Relaxed structures: P-1 HfZrO4(001) [baddeleyite (001)] on Pca21 HfO2(100)

1 cell of HfZrO4(001) on 1 of HfO2(100), with [100] along [010]; the film is strained by −2.0% and −3.0% in the plane and +2.4% along its normal. The learned potential PET-MAD placed the film on the substrate, for up to three pairs of terminations. DFT then relaxed up to 6 Å on each side of the interface, with the rest of the substrate held and the rest of the film rigid, and the same atoms of each slab alone.

The interface (22 Hf, 60 O and 8 Zr atoms), relaxed in r2SCAN+rVV10:
90
Lattice="5.0147 0 0 0 5.0371 0 0 0 53.76" pbc="T T F"
O 0.015 3.817 7.236
O 2.463 1.127 7.421
Hf 1.203 2.534 8.17
Hf 3.792 4.989 8.352
O 2.72 3.434 9.038
O 0.083 1.286 9.287
O 0.11 3.794 9.826
O 2.738 0.844 10.164
Hf 3.818 2.518 10.761
Hf 1.179 5.009 11.086
O 2.18 3.27 11.657
O 4.831 1.26 12.078
O 4.823 3.772 12.384
O 2.146 0.694 12.872
Hf 1.165 2.522 13.39
Hf 3.849 0.003 13.732
O 2.869 3.213 14.25
O 0.203 1.261 14.787
O 0.203 3.779 14.946
O 2.869 0.694 15.483
Hf 3.849 2.522 16.002
Hf 1.165 0.003 16.343
O 2.146 3.213 16.861
O 4.812 1.261 17.398
O 4.812 3.779 17.557
O 2.146 0.694 18.095
Hf 1.165 2.522 18.613
Hf 3.849 0.003 18.954
O 2.869 3.213 19.472
O 0.2 1.263 20.003
O 0.194 3.783 20.2
O 2.856 0.714 20.685
Hf 3.833 2.515 21.241
Hf 1.185 0.01 21.575
O 2.162 3.271 22.106
O 4.839 1.251 22.607
O 4.802 3.768 22.844
O 2.267 0.853 23.261
Hf 1.135 2.489 23.849
Hf 3.853 0.005 24.21
O 2.463 3.646 24.778
O 0.364 1.072 25.223
O 5.002 3.553 25.499
O 3.008 0.858 25.965
Zr 1.493 4.616 26.493
Hf 4.296 2.114 26.891
O 2.748 3.336 27.395
O 0.818 1.039 27.878
O 0.354 3.579 28.173
O 3.471 1.308 28.714
Hf 1.878 2.504 29.161
Zr 4.706 5.013 29.585
O 3.099 3.838 30.006
O 1.26 1.06 30.567
O 0.743 3.501 30.843
O 3.966 0.667 31.501
Zr 2.285 4.604 31.843
Hf 0.127 2.09 32.276
O 3.472 3.186 32.625
O 1.669 1.009 33.269
O 1.152 3.577 33.52
O 4.361 1.401 34.157
Hf 2.695 2.499 34.511
Zr 0.537 5.024 34.944
O 3.87 3.924 35.286
O 2.102 1.073 35.941
O 1.562 3.51 36.196
O 4.811 0.656 36.85
Zr 3.13 4.593 37.192
Hf 0.972 2.079 37.624
O 4.317 3.175 37.974
O 2.514 0.998 38.617
O 1.997 3.567 38.868
O 0.192 1.39 39.506
Hf 3.54 2.488 39.86
Zr 1.382 5.013 40.293
O 4.715 3.913 40.635
O 2.907 1.084 41.269
O 2.41 3.532 41.611
O 0.56 0.75 42.127
Zr 3.988 4.605 42.576
Hf 1.774 2.083 42.967
O 0.172 3.26 43.45
O 3.237 0.972 43.891
O 2.83 3.504 44.412
O 0.833 1.193 44.756
Hf 4.369 2.402 45.324
Zr 2.021 4.96 45.619
O 0.505 3.747 46.26
O 3.248 1.214 46.518

The strained slab of P-1 HfZrO4(001) [baddeleyite (001)] alone (8 Hf, 32 O and 8 Zr atoms), relaxed in r2SCAN+rVV10:
48
Lattice="5.0147 0 0 0 5.0371 0 0 0 34.56" pbc="T T F"
O 0.418 3.362 6.832
O 3.182 0.825 7.108
Zr 1.645 4.653 7.723
Hf 4.317 2.18 8.026
O 2.839 3.391 8.587
O 0.851 1.082 8.933
O 0.438 3.617 9.453
O 3.511 1.337 9.915
Hf 1.895 2.497 10.377
Zr 4.696 5.01 10.775
O 3.104 3.836 11.215
O 1.261 1.048 11.735
O 0.758 3.493 12.077
O 3.966 0.666 12.713
Zr 2.285 4.603 13.055
Hf 0.126 2.09 13.487
O 3.472 3.185 13.836
O 1.669 1.008 14.48
O 1.152 3.577 14.731
O 4.361 1.401 15.369
Hf 2.695 2.498 15.723
Zr 0.537 5.024 16.156
O 3.87 3.924 16.497
O 2.102 1.072 17.153
O 1.562 3.51 17.407
O 4.811 0.655 18.062
Zr 3.13 4.592 18.404
Hf 0.971 2.079 18.836
O 4.317 3.174 19.185
O 2.514 0.998 19.829
O 1.997 3.566 20.08
O 0.192 1.39 20.718
Hf 3.54 2.487 21.072
Zr 1.382 5.013 21.505
O 4.715 3.913 21.846
O 2.907 1.084 22.48
O 2.41 3.531 22.823
O 0.56 0.749 23.338
Zr 3.987 4.604 23.788
Hf 1.774 2.083 24.179
O 0.171 3.259 24.661
O 3.237 0.972 25.103
O 2.83 3.504 25.624
O 0.833 1.192 25.968
Hf 4.369 2.401 26.536
Zr 2.02 4.959 26.83
O 0.505 3.746 27.472
O 3.248 1.213 27.729

The interface (22 Hf, 60 O and 8 Zr atoms), relaxed in r2SCAN+rVV10:
90
Lattice="5.0147 0 0 0 5.0371 0 0 0 53.76" pbc="T T F"
O 0.015 3.817 7.256
O 2.463 1.127 7.442
Hf 1.203 2.534 8.191
Hf 3.792 4.989 8.372
O 2.72 3.434 9.059
O 0.083 1.286 9.307
O 0.11 3.794 9.846
O 2.738 0.844 10.184
Hf 3.818 2.518 10.781
Hf 1.179 5.009 11.106
O 2.18 3.27 11.677
O 4.831 1.26 12.098
O 4.823 3.772 12.405
O 2.146 0.694 12.893
Hf 1.165 2.522 13.411
Hf 3.849 0.003 13.752
O 2.869 3.213 14.27
O 0.203 1.261 14.807
O 0.203 3.779 14.967
O 2.869 0.694 15.504
Hf 3.849 2.522 16.022
Hf 1.165 0.003 16.363
O 2.146 3.213 16.881
O 4.812 1.261 17.419
O 4.812 3.779 17.578
O 2.146 0.694 18.115
Hf 1.165 2.522 18.633
Hf 3.849 0.003 18.974
O 2.869 3.213 19.493
O 0.204 1.261 20.026
O 0.201 3.779 20.204
O 2.867 0.701 20.726
Hf 3.85 2.521 21.257
Hf 1.166 0.009 21.592
O 2.16 3.229 22.122
O 4.821 1.267 22.638
O 4.828 3.788 22.845
O 2.167 0.726 23.324
Hf 1.188 2.521 23.883
Hf 3.833 0.011 24.216
O 2.848 3.284 24.757
O 0.174 1.257 25.241
O 0.209 3.769 25.483
O 2.757 0.864 25.91
Hf 3.893 2.49 26.496
Zr 1.17 0.003 26.862
O 2.57 3.642 27.427
O 4.64 1.066 27.88
O 0.024 3.532 28.15
O 1.989 0.824 28.665
Zr 3.534 4.599 29.147
Hf 0.713 2.112 29.561
O 2.295 3.291 30.02
O 4.178 1.029 30.546
O 4.672 3.583 30.817
O 1.481 1.397 31.461
Hf 3.147 2.495 31.815
Zr 0.29 5.02 32.248
O 1.972 3.92 32.59
O 3.74 1.069 33.245
O 4.28 3.506 33.499
O 1.032 0.652 34.154
Zr 2.712 4.589 34.496
Hf 4.871 2.075 34.928
O 1.525 3.171 35.278
O 3.328 0.994 35.921
O 3.845 3.562 36.172
O 0.636 1.386 36.81
Hf 2.302 2.484 37.164
Zr 4.46 5.009 37.597
O 1.127 3.909 37.938
O 2.895 1.058 38.594
O 3.435 3.495 38.849
O 0.186 0.641 39.503
Zr 1.867 4.578 39.845
Hf 4.026 2.064 40.277
O 0.68 3.16 40.627
O 2.516 0.967 41.244
O 2.997 3.518 41.59
O 4.877 1.287 42.092
Hf 1.442 2.454 42.549
Zr 3.671 4.98 42.941
O 0.248 3.786 43.434
O 2.207 1.077 43.864
O 2.589 3.554 44.401
O 4.615 0.85 44.733
Zr 1.048 4.653 45.351
Hf 3.402 2.103 45.567
O 4.866 3.321 46.255
O 2.176 0.854 46.501

The strained slab of P-1 HfZrO4(001) [baddeleyite (001)] alone (8 Hf, 32 O and 8 Zr atoms), relaxed in r2SCAN+rVV10:
48
Lattice="5.0147 0 0 0 5.0371 0 0 0 34.56" pbc="T T F"
O 4.988 3.709 6.825
O 2.285 1.25 7.089
Hf 3.772 2.461 7.761
Zr 1.103 4.938 7.975
O 2.557 3.709 8.589
O 4.564 0.99 8.921
O 4.958 3.465 9.454
O 1.893 0.759 9.905
Zr 3.504 4.617 10.379
Hf 0.717 2.105 10.785
O 2.298 3.268 11.226
O 4.166 1.044 11.738
O 4.655 3.595 12.079
O 1.476 1.398 12.695
Hf 3.142 2.495 13.049
Zr 0.285 5.021 13.483
O 1.967 3.921 13.824
O 3.735 1.07 14.48
O 4.275 3.507 14.734
O 1.026 0.653 15.388
Zr 2.707 4.59 15.73
Hf 4.866 2.076 16.163
O 1.52 3.172 16.512
O 3.323 0.995 17.156
O 3.84 3.563 17.407
O 0.631 1.387 18.044
Hf 2.297 2.485 18.398
Zr 4.455 5.01 18.832
O 1.122 3.91 19.173
O 2.89 1.059 19.829
O 3.43 3.496 20.083
O 0.181 0.642 20.737
Zr 1.862 4.579 21.079
Hf 4.021 2.065 21.512
O 0.675 3.161 21.861
O 2.511 0.968 22.478
O 2.991 3.518 22.825
O 4.872 1.288 23.327
Hf 1.437 2.455 23.783
Zr 3.666 4.981 24.176
O 0.243 3.787 24.669
O 2.202 1.078 25.099
O 2.583 3.555 25.636
O 4.609 0.85 25.968
Zr 1.043 4.654 26.585
Hf 3.397 2.104 26.802
O 4.861 3.322 27.49
O 2.171 0.855 27.735
